Relaxed point defects in Y2Zr2O7 (Fd-3m)

Each is one defect in a periodic cell, named by the atoms that it adds and removes. Nearby atoms may have rearranged, and its site needn't be the most stable one. Unless it was free, the lattice is the bulk crystal's, which may come from another functional.

V in place of one Y atom (O56VY15Zr16, atomic moments summing to 1.9 μB), loosely relaxed in r2SCAN:
88
Lattice="0 10.4929 0 -10.4929 0 0 0 0 10.4929" pbc="T T T"
Zr 0 5.176 0.085
Y -2.634 7.988 0.123
Zr -5.142 0.162 0.199
V -10.227 9.824 0.187
O -1.358 3.757 1.017
O -6.604 9.215 0.983
O -9.387 0.94 1.072
O -9.372 8.431 1.143
O -4.315 3.849 1.237
O -6.375 1.553 1.308
O -6.857 6.385 1.331
O -3.921 6.601 1.252
O -0.982 6.572 1.322
O -3.574 1.346 1.412
O -9.018 4.267 1.396
O -3.976 9.342 1.424
O -1.277 9.403 1.605
Y -7.781 0.096 2.644
Y -2.608 5.239 2.561
Y -5.313 7.862 2.629
Zr -5.033 2.48 2.728
Y -10.372 2.768 2.696
Zr -0.229 7.967 2.811
Zr -7.871 5.337 2.868
Zr -2.739 10.351 2.851
O -1.238 1.189 3.574
O -6.457 3.963 3.564
O -9.24 6.663 3.616
O -9.37 9.306 3.719
O -3.891 1.229 3.94
O -3.934 3.845 3.884
O -1.227 3.942 3.93
O -3.971 6.473 3.941
O -6.626 9.232 3.913
O -6.463 1.474 3.967
O -1.403 6.673 3.953
O -3.934 9.097 4.006
O -8.995 4.054 4.056
O -9.108 1.429 4.2
O -6.629 6.458 4.259
O -1.407 9.186 4.341
Zr -10.485 0.102 4.958
Zr -5.128 5.11 5.018
Zr -7.682 2.799 5.12
Y -8.026 8.026 5.138
Zr -2.832 7.729 5.16
Y -5.269 0.017 5.315
Y -2.563 2.625 5.258
Y -0.033 5.266 5.273
O -6.561 4.19 6.322
O -9.361 9.536 6.443
O -1.014 1.155 6.48
O -3.902 4.106 6.458
O -4.299 6.604 6.465
O -6.916 1.379 6.569
O -3.941 1.354 6.646
O -9.134 3.463 6.585
O -9.062 6.522 6.621
O -1.53 6.862 6.608
O -3.517 9.098 6.675
O -1.303 4.039 6.847
O -6.487 9.014 6.831
Zr -2.73 5.426 7.677
Zr -0.107 2.592 7.821
Y -5.231 2.749 7.778
Zr -7.882 10.423 7.769
Zr -4.92 8.029 7.867
Y -8.076 4.981 7.962
Y -2.695 0.237 8.069
Y -10.365 7.657 8.08
O -9.184 1.281 8.501
O -3.721 6.747 9.001
O -6.423 6.985 9.015
O -3.666 4.107 9.106
O -1.176 5.931 9.083
O -1.538 1.929 9.176
O -9.635 3.777 9.249
O -8.75 9.078 9.167
O -6.69 0.611 9.293
O -6.643 3.836 9.279
O -1.073 9.2 9.321
O -4.186 9.342 9.272
O -4.166 1.482 9.388
O -9.082 6.398 9.61
Y -8.039 2.261 10.226
Y -5.147 5.421 10.327
Zr -7.723 7.799 10.442
Zr -2.928 2.769 10.479

V in place of one Y atom (O56VY15Zr16, charge -2, atomic moments summing to 1.9 μB), loosely relaxed in r2SCAN:
88
Lattice="0 10.4929 0 -10.4929 0 0 0 0 10.4929" pbc="T T T"
Y -8.002 2.606 0.047
Zr -2.666 2.787 0.083
Zr -10.374 5.409 0.076
Zr -7.847 7.652 0.109
V -10.059 10.216 0.123
O -6.228 8.871 0.732
O -1.467 4.239 0.855
O -3.619 9.786 1.006
O -3.851 6.669 1.219
O -1.028 6.796 1.213
O -9.246 1.149 1.294
O -4.163 3.645 1.336
O -9.329 4.091 1.325
O -6.711 6.284 1.258
O -6.182 1.094 1.396
O -8.888 8.98 1.364
O -1.824 1.635 1.504
O -0.905 9.467 1.584
O -6.927 3.554 2.083
Zr -8.035 5.269 2.541
Y -2.503 5.409 2.534
Zr -10.264 7.832 2.506
Zr -2.447 10.483 2.542
Y -0.046 2.558 2.631
Y -5.285 7.623 2.647
Zr -5.3 2.55 2.678
Y -7.887 0.051 2.77
O -3.908 1.188 3.562
O -9.124 6.598 3.737
O -3.482 9.06 3.695
O -1.243 6.905 3.805
O -1.393 3.93 3.894
O -6.549 6.062 3.872
O -6.499 9.065 3.885
O -1.28 0.917 4.03
O -8.989 3.98 3.986
O -9.454 9.218 3.994
O -9.212 1.371 4.055
O -4.428 3.717 4.102
O -3.896 6.408 4.212
O -6.541 1.494 4.265
Zr -2.53 7.851 5.12
Y -5.031 10.33 5.077
Y -2.653 2.544 5.174
Zr -8.034 2.695 5.207
Zr -5.268 5.189 5.246
Y -0.024 5.242 5.272
Y -7.93 7.849 5.266
Zr -10.337 0.078 5.371
O -1.298 9.188 6.043
O -4.095 8.538 6.24
O -6.522 3.706 6.262
O -6.278 6.558 6.515
O -1.666 6.56 6.498
O -8.806 1.336 6.614
O -3.996 1.296 6.581
O -1.02 1.283 6.636
O -9.186 3.843 6.564
O -3.942 4.403 6.623
O -9.218 6.555 6.555
O -9.209 9.276 6.66
O -1.264 3.926 6.896
O -6.529 9.449 6.936
Zr -10.335 2.583 7.836
Y -0.04 7.851 7.82
Zr -5.269 7.955 7.787
Zr -2.506 5.245 7.861
Y -7.905 5.257 7.875
Y -5.118 2.768 7.989
Zr -8.059 10.449 7.985
Y -2.508 0.331 8.098
O -3.866 6.695 8.733
O -4.214 9.329 8.944
O -6.589 1.018 9.02
O -1.448 2.114 9.086
O -1.251 6.286 9.137
O -6.521 6.92 9.12
O -9.382 1.155 9.181
O -9.46 3.913 9.205
O -3.631 4.079 9.196
O -1.137 9.361 9.22
O -6.552 3.959 9.282
O -8.807 9.16 9.34
O -9.126 6.558 9.357
O -3.967 1.446 9.571
Y -5.126 5.425 10.304
Y -2.57 7.987 10.355
Zr -5.238 10.462 10.428

V in place of one Y atom (O56VY15Zr16, charge -4, atomic moments summing to 1.9 μB), relaxed in r2SCAN:
88
Lattice="0 10.4929 0 -10.4929 0 0 0 0 10.4929" pbc="T T T"
Y -2.497 7.996 0.121
O -9.344 1.147 1.062
O -1.303 3.922 1.059
O -6.572 9.193 1.059
O -6.187 1.292 1.279
O -3.936 3.65 1.254
O -9.205 4.301 1.287
O -0.934 6.511 1.336
O -6.842 6.557 1.253
O -3.884 6.608 1.316
O -3.982 9.558 1.334
O -1.981 1.456 1.452
O -9.037 8.512 1.452
O -6.595 3.898 1.716
O -1.391 9.102 1.849
Y -0.202 2.47 2.511
Zr -5.215 2.6 2.543
Zr -7.892 5.278 2.543
Y -8.024 10.291 2.515
Y -2.61 5.228 2.61
Y -5.266 7.882 2.609
Zr -0.015 7.811 2.657
Zr -2.684 10.478 2.657
O -3.961 1.316 3.634
O -9.175 6.535 3.634
O -1.282 3.867 3.886
O -4.288 3.952 3.906
O -6.538 6.204 3.904
O -6.626 9.208 3.886
O -1.294 0.891 3.954
O -6.495 1.795 3.977
O -8.689 4.004 3.983
O -1.315 6.836 4
O -9.601 9.203 3.952
O -3.658 9.175 3.997
O -9.177 1.322 4.244
O -3.934 6.556 4.339
Y -5.301 0.069 5.19
Y -10.417 5.189 5.189
Zr -10.448 0.046 5.336
Zr -7.875 2.615 5.255
Y -2.66 2.673 5.259
Zr -5.242 5.25 5.275
Y -7.821 7.834 5.261
Zr -2.651 7.843 5.321
O -1.298 9.198 6.142
O -6.556 3.932 6.241
O -3.944 1.308 6.549
O -3.9 4.292 6.538
O -6.202 6.59 6.538
O -6.925 1.275 6.559
O -0.973 1.334 6.635
O -9.214 3.565 6.561
O -9.186 6.547 6.551
O -9.16 9.519 6.633
O -1.314 3.972 6.72
O -1.689 6.608 6.664
O -3.89 8.809 6.659
O -6.524 9.176 6.721
Y -5.256 2.632 7.884
Y -7.861 5.234 7.885
Y -0.034 7.859 7.892
Y -2.633 10.458 7.89
Zr -0.107 2.783 7.953
Zr -2.541 5.182 7.986
Zr -5.311 7.951 7.986
Zr -7.71 10.385 7.953
O -9.154 1.338 8.73
O -4.025 6.468 8.766
O -3.758 3.897 9.144
O -6.596 6.735 9.143
O -6.535 1.129 9.178
O -6.561 3.93 9.206
O -9.362 3.957 9.181
O -1.376 6.437 9.246
O -4.056 9.116 9.243
O -1.166 9.327 9.217
O -1.146 1.52 9.329
O -8.974 9.344 9.327
O -3.874 1.268 9.464
O -9.224 6.617 9.465
V -10.283 0.209 9.974
Zr -2.567 2.713 10.364
Zr -0.104 5.178 10.363
Y -5.211 5.28 10.425
Zr -7.779 7.927 10.365
Zr -5.314 10.389 10.361
Y -7.85 2.64 10.485

V in place of one Y atom (O56VY15Zr16, charge -3, atomic moments summing to 2.5 μB), loosely relaxed in r2SCAN:
88
Lattice="0 10.4929 0 -10.4929 0 0 0 0 10.4929" pbc="T T T"
Y -7.966 2.586 0.055
Zr -2.667 2.764 0.07
Zr -10.36 5.404 0.077
Zr -7.808 7.688 0.096
V -10.099 10.223 0.099
O -1.466 4.225 0.849
O -6.229 8.868 0.885
O -3.661 9.785 0.997
O -3.838 6.668 1.231
O -1.015 6.773 1.224
O -6.252 1.123 1.301
O -9.281 1.162 1.296
O -4.166 3.623 1.318
O -9.331 4.097 1.341
O -6.709 6.281 1.265
O -8.914 8.995 1.342
O -1.833 1.631 1.512
O -0.95 9.435 1.577
O -6.924 3.572 2.075
Zr -8.035 5.278 2.544
Y -2.477 5.434 2.537
Zr -10.263 7.836 2.505
Zr -2.483 10.468 2.518
Zr -5.316 2.528 2.645
Y -0.051 2.551 2.633
Y -5.291 7.631 2.649
Y -7.894 0.04 2.744
O -3.921 1.193 3.545
O -9.137 6.595 3.741
O -3.501 9.061 3.71
O -1.253 6.941 3.809
O -1.398 3.935 3.912
O -6.557 6.078 3.889
O -6.516 9.062 3.87
O -1.294 0.89 4.024
O -8.977 3.977 3.999
O -9.462 9.222 3.985
O -9.219 1.371 4.056
O -4.482 3.713 4.088
O -6.55 1.49 4.224
O -3.885 6.402 4.23
Y -2.688 2.526 5.136
Y -5.059 10.304 5.083
Zr -8.024 2.679 5.215
Zr -2.542 7.871 5.154
Zr -5.263 5.206 5.262
Y -0.017 5.233 5.307
Y -7.913 7.853 5.264
Zr -10.327 0.082 5.381
O -1.307 9.214 6.087
O -6.514 3.705 6.27
O -4.101 8.545 6.27
O -6.287 6.576 6.535
O -1.654 6.565 6.493
O -8.782 1.319 6.618
O -3.991 1.295 6.563
O -1.007 1.321 6.613
O -9.171 3.833 6.57
O -3.912 4.4 6.602
O -9.209 6.553 6.566
O -9.2 9.271 6.659
O -6.535 9.488 6.77
O -1.224 3.961 6.978
Zr -10.305 2.568 7.849
Y -7.887 5.248 7.889
Zr -2.514 5.281 7.87
Y -0.005 7.859 7.854
Zr -5.333 8.032 7.852
Y -5.114 2.761 7.992
Zr -8 10.395 8.011
Y -2.489 0.325 8.078
O -3.881 6.705 8.75
O -6.583 1.129 8.946
O -4.097 9.326 8.934
O -1.421 2.07 9.101
O -1.241 6.31 9.146
O -6.508 6.857 9.143
O -9.344 1.128 9.179
O -9.442 3.894 9.218
O -3.612 4.073 9.189
O -1.122 9.382 9.238
O -6.536 3.967 9.294
O -8.884 9.115 9.319
O -9.101 6.533 9.368
O -3.971 1.431 9.555
Y -5.112 5.415 10.312
Zr -5.308 10.407 10.325
Y -2.572 8.011 10.359

V in place of one Y atom (O56VY15Zr16, charge -1, atomic moments summing to 2.4 μB), loosely relaxed in r2SCAN:
88
Lattice="0 10.4929 0 -10.4929 0 0 0 0 10.4929" pbc="T T T"
Y -7.998 2.589 0.038
Zr -10.415 5.356 0.013
Zr -2.682 2.775 0.071
Zr -7.797 7.686 0.07
V -10.055 10.208 0.109
O -6.216 8.868 0.709
O -1.491 4.245 0.827
O -3.62 9.795 1.006
O -3.841 6.672 1.223
O -0.941 6.783 1.205
O -9.249 1.143 1.294
O -4.189 3.635 1.318
O -9.333 4.148 1.335
O -6.76 6.284 1.252
O -6.185 1.089 1.393
O -8.891 8.935 1.364
O -1.838 1.651 1.515
O -0.921 9.471 1.605
O -6.944 3.524 2.119
Y -2.489 5.415 2.54
Zr -2.468 0.007 2.552
Y -0.05 2.549 2.638
Zr -7.994 5.22 2.58
Zr -10.308 7.897 2.556
Zr -5.285 2.536 2.685
Y -5.272 7.631 2.661
Y -7.883 0.059 2.77
O -3.914 1.192 3.574
O -9.116 6.611 3.668
O -3.495 9.062 3.695
O -1.251 6.944 3.799
O -1.384 3.94 3.89
O -6.541 6.049 3.872
O -6.511 9.06 3.88
O -1.278 0.919 4.029
O -8.98 3.985 4.007
O -9.478 9.227 3.996
O -9.211 1.374 4.057
O -4.423 3.728 4.087
O -3.892 6.414 4.22
O -6.541 1.486 4.273
Zr -2.537 7.865 5.133
Y -5.043 10.336 5.087
Y -2.66 2.554 5.188
Zr -8.028 2.687 5.22
Zr -5.256 5.185 5.254
Y -0.026 5.226 5.292
Y -7.925 7.844 5.261
Zr -10.343 0.091 5.381
O -1.297 9.191 6.076
O -4.091 8.559 6.246
O -6.521 3.709 6.267
O -6.273 6.562 6.512
O -1.668 6.555 6.488
O -8.819 1.335 6.617
O -3.999 1.295 6.582
O -1.031 1.29 6.63
O -9.184 3.84 6.577
O -3.931 4.377 6.61
O -9.214 6.555 6.551
O -9.2 9.276 6.649
O -1.259 3.928 6.893
O -6.52 9.457 6.939
Zr -10.345 2.57 7.832
Zr -2.52 5.242 7.849
Y -0.041 7.861 7.807
Zr -5.257 7.962 7.78
Y -7.897 5.254 7.873
Y -5.123 2.762 7.985
Zr -8.052 10.453 7.973
Y -2.51 0.322 8.085
O -3.861 6.694 8.731
O -4.199 9.324 8.95
O -6.597 1.031 9.023
O -1.454 2.106 9.085
O -1.246 6.272 9.12
O -6.512 6.93 9.111
O -9.384 1.143 9.183
O -9.48 3.897 9.211
O -3.639 4.078 9.188
O -1.12 9.358 9.236
O -6.562 3.965 9.291
O -8.79 9.153 9.326
O -9.11 6.541 9.407
O -3.973 1.442 9.558
Y -5.118 5.416 10.305
Y -2.57 8 10.357
Zr -5.229 10.476 10.419

V in place of one Y atom (O56VY15Zr16, charge +2), loosely relaxed in r2SCAN:
88
Lattice="0 10.4929 0 -10.4929 0 0 0 0 10.4929" pbc="T T T"
Zr -2.941 2.763 0.007
Zr -10.487 5.129 0.096
Zr -5.175 0.18 0.2
Y -2.686 8.034 0.202
O -9.442 0.797 0.877
O -9.462 8.674 0.88
O -1.36 3.754 1.031
O -6.686 9.217 0.97
O -6.418 1.568 1.311
O -4.306 3.869 1.254
O -3.917 6.631 1.265
O -0.906 6.556 1.308
O -3.613 1.348 1.422
O -9.006 4.201 1.42
O -6.866 6.365 1.351
O -4.097 9.368 1.456
O -1.48 9.251 1.701
Y -2.64 5.239 2.561
Y -7.771 0.084 2.656
Zr -5.044 2.487 2.744
Y -10.421 2.817 2.747
Y -5.331 7.858 2.669
Zr -0.292 7.992 2.785
Zr -7.893 5.314 2.903
Zr -2.781 10.354 2.862
O -1.254 1.199 3.559
O -6.482 3.947 3.581
O -9.251 6.681 3.578
O -9.397 9.309 3.634
O -3.955 3.858 3.892
O -1.262 3.978 3.943
O -1.428 6.706 3.934
O -6.65 9.232 3.928
O -3.908 1.254 3.966
O -6.465 1.453 3.968
O -3.983 6.484 3.955
O -3.954 9.101 4.033
O -9.108 1.442 4.112
O -9.027 4.088 4.147
O -6.645 6.451 4.266
O -1.408 9.2 4.397
Zr -10.492 0.113 4.928
Zr -5.133 5.121 5.035
Zr -7.679 2.777 5.096
Y -8.05 8.022 5.11
Y -0.105 5.35 5.231
Zr -2.846 7.748 5.173
Y -5.253 0.023 5.316
Y -2.571 2.629 5.259
O -6.56 4.189 6.324
O -9.288 9.604 6.382
O -1.012 1.138 6.481
O -3.874 4.12 6.464
O -4.293 6.616 6.486
O -6.873 1.382 6.561
O -3.948 1.378 6.65
O -9.086 6.486 6.631
O -1.516 6.849 6.604
O -9.025 3.199 6.69
O -3.503 9.114 6.696
O -1.24 4.018 6.874
O -6.477 9.034 6.88
Zr -2.721 5.412 7.692
Zr -7.818 10.474 7.675
Zr -0.12 2.536 7.838
Y -5.214 2.783 7.782
Y -8.079 4.9 7.928
Zr -4.876 8.045 7.888
Y -2.734 0.301 8.052
Y -10.367 7.526 8.066
O -9.353 0.976 8.771
O -3.674 6.758 9.012
O -3.662 4.115 9.114
O -1.126 5.91 9.064
O -6.375 7.031 9.072
O -8.689 9.038 9.093
O -1.576 1.953 9.172
O -6.721 0.652 9.276
O -9.601 3.715 9.253
O -6.634 3.855 9.285
O -4.116 9.362 9.302
O -4.196 1.501 9.398
O -0.842 9.417 9.431
O -9.06 6.376 9.624
Y -7.989 2.321 10.243
V -9.843 9.958 10.212
Y -5.11 5.416 10.329
Zr -7.662 7.697 10.48

V in place of one Y atom (O56VY15Zr16, charge +1, atomic moments summing to 0.9 μB), loosely relaxed in r2SCAN:
88
Lattice="0 10.4929 0 -10.4929 0 0 0 0 10.4929" pbc="T T T"
Zr -0.001 5.178 0.085
Y -2.631 7.956 0.114
Zr -5.134 0.153 0.196
V -10.203 9.76 0.217
O -9.45 0.732 0.915
O -1.364 3.763 1.025
O -6.589 9.204 0.997
O -4.328 3.846 1.235
O -3.924 6.595 1.249
O -9.369 8.396 1.156
O -6.411 1.545 1.309
O -6.865 6.38 1.325
O -0.986 6.576 1.339
O -3.596 1.343 1.404
O -9.021 4.239 1.399
O -3.935 9.329 1.415
O -1.196 9.426 1.542
Y -2.621 5.242 2.563
Y -5.3 7.858 2.63
Y -7.741 0.07 2.676
Zr -5.04 2.478 2.725
Y -10.405 2.829 2.737
Zr -0.223 7.945 2.834
Zr -2.736 10.362 2.84
Zr -7.872 5.332 2.871
O -1.224 1.192 3.547
O -6.47 3.955 3.567
O -9.241 6.665 3.621
O -9.356 9.304 3.72
O -3.875 1.222 3.93
O -3.946 3.841 3.882
O -3.972 6.475 3.942
O -6.613 9.228 3.922
O -6.449 1.467 3.977
O -1.242 3.958 3.953
O -1.407 6.67 3.97
O -3.925 9.101 3.997
O -9.006 4.069 4.069
O -9.104 1.432 4.155
O -6.63 6.456 4.253
O -1.401 9.191 4.297
Zr -10.481 0.106 4.94
Zr -5.133 5.112 5.017
Zr -7.686 2.799 5.119
Y -8.021 8.022 5.149
Zr -2.836 7.735 5.159
Y -5.256 0.013 5.321
Y -2.573 2.633 5.266
Y -0.035 5.28 5.297
O -6.561 4.188 6.322
O -1.013 1.162 6.464
O -3.899 4.117 6.456
O -4.294 6.615 6.464
O -9.369 9.533 6.454
O -6.932 1.373 6.571
O -3.945 1.366 6.642
O -9.139 3.469 6.581
O -9.061 6.529 6.63
O -1.529 6.883 6.62
O -3.522 9.116 6.668
O -6.497 9.012 6.842
O -1.303 4.056 6.862
Zr -2.732 5.437 7.68
Zr -0.111 2.595 7.818
Y -5.225 2.767 7.768
Zr -7.889 10.434 7.766
Zr -4.916 8.04 7.862
Y -8.082 4.981 7.952
Y -2.71 0.264 8.062
Y -10.361 7.654 8.075
O -9.162 1.311 8.488
O -3.736 6.749 9.004
O -6.429 7.001 9.013
O -3.671 4.113 9.104
O -1.187 5.972 9.106
O -1.547 1.935 9.169
O -9.641 3.787 9.25
O -6.698 0.583 9.302
O -6.653 3.823 9.275
O -8.83 9.123 9.255
O -4.163 9.347 9.269
O -4.181 1.49 9.384
O -1.004 9.221 9.395
O -9.079 6.406 9.608
Y -8.005 2.283 10.192
Y -5.148 5.417 10.328
Zr -7.699 7.78 10.447
Zr -2.935 2.772 10.476

One interstitial Ni atom (NiO56Y16Zr16, charge +2), loosely relaxed in r2SCAN:
89
Lattice="0 10.4929 0 -10.4929 0 0 0 0 10.4929" pbc="T T T"
Zr -0.1 5.236 0.071
Zr -5.127 10.351 0.096
Y -7.952 2.805 0.252
O -4.223 3.81 1.034
O -6.263 1.311 1.105
O -1.509 3.613 1.07
O -6.941 6.499 1.248
O -4.028 6.601 1.21
O -9.134 8.828 1.18
O -6.512 9.127 1.165
O -9.226 1.319 1.352
O -3.246 1.387 1.36
O -3.922 9.32 1.394
O -1.25 9.435 1.377
O -9.29 4.338 1.463
O -1.074 6.551 1.454
O -6.798 3.76 1.988
Y -2.876 5.225 2.42
Zr -5.176 2.553 2.472
Ni -2.357 2.565 2.506
Zr -0.011 8.076 2.502
Y -5.267 7.877 2.641
Y -7.784 10.442 2.553
Zr -7.899 5.345 2.677
Zr -2.622 10.254 2.752
Y -10.13 2.624 2.902
O -1.047 0.915 3.587
O -9.439 6.572 3.565
O -3.519 1.633 3.676
O -4.509 4.125 3.667
O -1.443 3.78 3.777
O -9.341 9.267 3.779
O -1.409 8.748 3.891
O -6.611 9.208 3.926
O -6.383 1.666 3.983
O -3.672 6.625 3.992
O -3.91 9.342 4.042
O -8.75 3.985 4.111
O -6.609 6.319 4.101
O -9.115 1.336 4.549
Zr -5.069 5.322 5.139
Y -8.03 7.94 5.083
Zr -0.134 10.311 5.076
Zr -7.723 2.616 5.33
Y -10.348 5.083 5.447
Zr -2.852 8.017 5.367
Y -5.365 10.475 5.361
Y -2.484 2.611 5.461
O -6.484 4.154 6.199
O -1.542 6.549 6.234
O -3.802 4.155 6.344
O -1.396 9.21 6.389
O -9.234 9.432 6.437
O -0.892 1.296 6.48
O -4.285 6.693 6.519
O -3.919 1.376 6.551
O -9.106 6.455 6.611
O -6.611 8.87 6.641
O -9.098 3.497 6.701
O -3.972 9.188 6.655
O -6.86 1.281 6.771
O -1.231 3.97 7.018
Zr -2.749 5.47 7.639
Y -5.193 2.813 7.681
Y -0.095 7.871 7.74
Zr -7.895 10.195 7.763
Y -2.587 0.026 7.873
Zr -10.468 2.51 7.917
Zr -5.127 8.087 8.006
Y -8.078 5.121 8.124
O -9.051 1.163 8.757
O -3.654 4.04 8.937
O -6.589 6.789 8.9
O -3.882 6.674 8.988
O -9.006 8.957 9.031
O -1.288 6.125 9.08
O -1.241 9.147 9.123
O -6.638 3.829 9.241
O -6.479 9.525 9.171
O -1.394 1.641 9.264
O -9.665 3.83 9.333
O -3.945 9.24 9.255
O -4.353 1.416 9.354
O -9.11 6.392 9.865
Zr -2.939 2.667 10.231
Y -5.25 5.382 10.304
Zr -7.702 7.95 10.347
Y -10.316 10.353 10.328
Y -2.569 7.893 10.483

One interstitial Ni atom (NiO56Y16Zr16, charge +4), loosely relaxed in r2SCAN:
89
Lattice="0 10.4929 0 -10.4929 0 0 0 0 10.4929" pbc="T T T"
Y -0.039 0.007 0.037
Zr -5.294 0.066 0.043
Y -2.422 7.775 0.06
Zr -2.532 2.678 0.243
O -6.567 9.301 0.909
O -3.969 1.354 0.991
O -1.092 3.892 1.015
O -8.793 4.406 1.051
O -6.839 6.655 1.14
O -3.92 9.248 1.075
O -6.526 1.436 1.224
O -9.184 8.92 1.219
O -9.219 1.343 1.26
O -0.742 6.573 1.284
O -1.439 1.271 1.357
O -3.956 6.275 1.532
O -5.967 4.213 1.67
O -1.308 9.143 1.653
O -3.562 3.71 2.197
Y -5.289 8.023 2.428
Zr -2.73 10.475 2.416
Zr -5.243 2.307 2.531
Zr -7.737 5.301 2.522
Y -7.921 0.051 2.575
Y -2.025 5.299 2.628
Zr -10.355 7.94 2.606
Y -0.005 2.45 2.698
Ni -4.741 5.035 2.817
O -8.754 6.81 3.331
O -6.037 6.156 3.595
O -3.978 1.173 3.723
O -3.464 8.894 3.682
O -8.691 4.027 3.793
O -1.399 0.85 3.907
O -6.617 1.486 3.857
O -6.552 9.165 3.883
O -9.523 9.253 3.914
O -5.368 3.785 4.038
O -1.024 6.853 3.999
O -1.218 3.815 4.057
O -3.628 5.835 4.213
O -9.226 1.361 4.257
Zr -7.868 2.712 5.108
Zr -2.549 7.758 5.133
Zr -0.023 0.027 5.183
Y -7.941 8.046 5.241
Y -5.37 0.06 5.25
Y -2.568 2.41 5.261
Y -0.159 5.109 5.524
Zr -5.33 5.277 5.477
O -1.287 9.06 6.085
O -6.766 4.078 6.332
O -9.403 3.3 6.368
O -6.286 6.74 6.417
O -3.911 8.686 6.406
O -6.932 1.416 6.487
O -9.24 6.581 6.504
O -9.192 9.621 6.535
O -1.06 1.214 6.558
O -3.982 1.298 6.637
O -1.853 6.427 6.565
O -4.095 4.296 6.708
O -6.564 9.302 6.867
O -1.458 3.862 7.012
Y -2.605 10.306 7.641
Y -5.452 2.714 7.72
Zr -7.854 0.107 7.824
Y -10.384 7.993 7.835
Zr -5.236 8.049 7.825
Zr -0.123 2.552 7.866
Y -7.893 5.398 7.885
Zr -2.695 5.212 7.997
O -9.263 1.305 8.838
O -3.938 6.706 8.876
O -4.429 9.623 8.911
O -9.596 3.97 8.998
O -6.59 7.023 9.035
O -6.445 1.086 9.099
O -1.332 9.122 9.148
O -8.74 9.222 9.074
O -1.612 1.698 9.205
O -6.625 4.031 9.161
O -1.357 6.052 9.269
O -3.665 3.88 9.462
O -9.202 6.648 9.468
Y -7.971 2.58 10.323
Y -5.343 5.454 10.28
Zr -10.346 5.229 10.41
Zr -7.896 7.941 10.434

One interstitial Ni atom (NiO56Y16Zr16), loosely relaxed in r2SCAN:
89
Lattice="0 10.4929 0 -10.4929 0 0 0 0 10.4929" pbc="T T T"
Y -0.011 -0.001 0.039
Y -7.844 2.675 0.018
O -6.54 8.986 1.086
O -6.178 1.351 1.242
O -3.759 3.846 1.226
O -8.755 6.543 1.199
O -9.201 9.03 1.232
O -1.428 1.477 1.326
O -9.46 4.021 1.292
O -1.039 6.302 1.257
O -4.04 6.74 1.331
O -9.066 1.276 1.376
O -4.079 9.939 1.464
O -6.604 4.116 1.585
O -1.358 9.089 1.627
Ni -2.661 2.662 2.254
Zr -10.359 7.733 2.414
Zr -5.216 2.701 2.49
Zr -2.496 0.066 2.584
Zr -8.09 5.166 2.628
Y -7.9 10.369 2.593
Y -5.059 8.195 2.691
Y -10.285 2.464 2.767
Y -2.84 5.506 2.77
O -3.74 1.566 3.617
O -9.363 6.44 3.704
O -1.448 3.932 3.751
O -4.645 4.207 3.763
O -6.717 6.205 3.801
O -6.391 1.76 3.939
O -1.415 7.04 3.865
O -9.561 9.075 3.886
O -1.138 0.893 4.004
O -3.467 9.337 3.977
O -8.987 1.166 4.135
O -8.824 3.835 4.077
O -6.497 9.236 4.066
O -4.042 6.736 4.366
Y -5.064 0.213 5.09
Y -0.242 5.435 5.143
Y -8.018 7.749 5.057
Zr -7.743 2.414 5.279
Y -2.42 2.566 5.345
Zr -5.307 5.34 5.272
Zr -2.618 7.966 5.321
Zr -10.275 0.109 5.413
O -6.708 3.962 6.242
O -1.19 9.181 6.19
O -3.816 4.468 6.423
O -6.617 1.026 6.509
O -9.226 6.424 6.45
O -1.758 6.527 6.519
O -8.865 9.421 6.507
O -1.089 1.275 6.631
O -3.851 1.383 6.552
O -6.235 6.795 6.622
O -4.062 8.866 6.637
O -9.116 1.705 6.671
O -1.034 3.934 6.759
Y -10.46 7.901 7.79
Y -5.277 2.585 7.873
Y -7.696 5.411 7.934
Y -2.624 10.431 7.896
Zr -7.998 0.231 7.976
Zr -2.4 5.102 7.966
Zr -0.083 2.549 8.085
Zr -5.172 7.863 8.133
O -3.83 6.477 8.834
O -6.581 9.244 8.822
O -9.218 4.03 8.901
O -3.734 3.838 9.009
O -1.17 6.404 9.09
O -1.29 9.141 9.149
O -9.093 9.296 9.137
O -6.628 1.259 9.169
O -9.246 1.367 9.186
O -1.372 1.369 9.151
O -6.468 3.982 9.164
O -9.096 6.679 9.186
O -4.044 9.092 9.379
O -3.996 1.26 9.485
O -1.224 3.901 9.519
O -6.455 6.728 9.488
Zr -2.642 2.568 10.288
Zr -10.24 5.359 10.308
Zr -7.943 8.062 10.292
Y -5.069 5.174 10.369
Y -2.472 7.765 10.419
Zr -5.397 10.413 10.351
